Relaxed surfaces of Ni4GeSi3 (P21/m)

Miller indices refer to the conventional cell with roughly a = 5.3 Å, b = 3.3 Å, c = 11.4 Å, beta = 90.2°. A slab's termination, or an adsorbate's site, needn't be the most stable one. Unless it was free, the lattice is the bulk crystal's, which may come from another functional.

A (011) slab (8 Ge, 32 Ni and 24 Si atoms), relaxed in r2SCAN:
64
Lattice="5.1751 0 0 -0.0131 11.7648 0 0 0 27.1362" pbc="T T F"
Si 4.231 3.462 7.258
Ni 2.576 4.849 7.728
Ni 5.101 5.485 7.907
Si 3.483 0.117 8.031
Si 1.671 6.863 8.229
Ni 5.144 1.596 8.369
Ge 4.268 8.687 8.397
Ni 2.702 2.217 8.465
Ge 0.985 3.683 8.862
Ni 2.546 10.191 9.217
Ni 5.081 10.881 9.279
Si 3.538 5.708 9.519
Si 1.612 0.532 9.6
Ni 0.071 7.08 9.958
Ni 2.592 7.773 10.079
Si 4.205 2.446 10.243
Si 0.878 9.224 10.475
Ni 2.598 3.966 10.713
Ni 5.127 4.597 10.863
Si 3.55 11.012 11.035
Si 1.649 6.046 11.315
Ni 0.031 0.728 11.457
Ni 2.638 1.343 11.59
Ge 4.213 7.898 11.872
Ge 0.952 2.864 12.08
Ni 2.497 9.388 12.283
Ni 5.136 10.033 12.503
Si 3.541 4.745 12.642
Si 1.655 11.472 12.892
Ni 0.067 6.171 13.096
Ni 2.568 6.815 13.281
Si 4.202 1.505 13.393
Si 0.96 8.343 13.743
Ni 2.594 3.032 13.855
Ni 5.095 3.677 14.04
Si 3.493 10.141 14.245
Si 1.622 5.102 14.494
Ni 0.013 11.58 14.633
Ni 2.665 0.46 14.853
Ge 4.21 6.984 15.056
Ge 0.949 1.95 15.265
Ni 2.524 8.505 15.546
Ni 5.131 9.12 15.679
Si 3.513 3.802 15.821
Si 1.599 10.6 16.101
Ni 0.035 5.251 16.274
Ni 2.564 5.881 16.423
Si 4.284 0.623 16.661
Si 0.957 7.402 16.893
Ni 2.57 2.074 17.058
Ni 5.091 2.768 17.178
Si 3.55 9.315 17.536
Si 1.624 4.139 17.617
Ni 0.068 10.731 17.857
Ni 2.603 11.421 17.919
Ge 4.177 6.164 18.274
Ge 0.894 1.16 18.739
Ni 2.46 7.63 18.671
Ni 0.018 8.252 18.767
Si 3.491 2.985 18.907
Si 1.679 9.731 19.105
Ni 0.061 4.362 19.23
Ni 2.586 4.998 19.408
Si 0.931 6.386 19.879
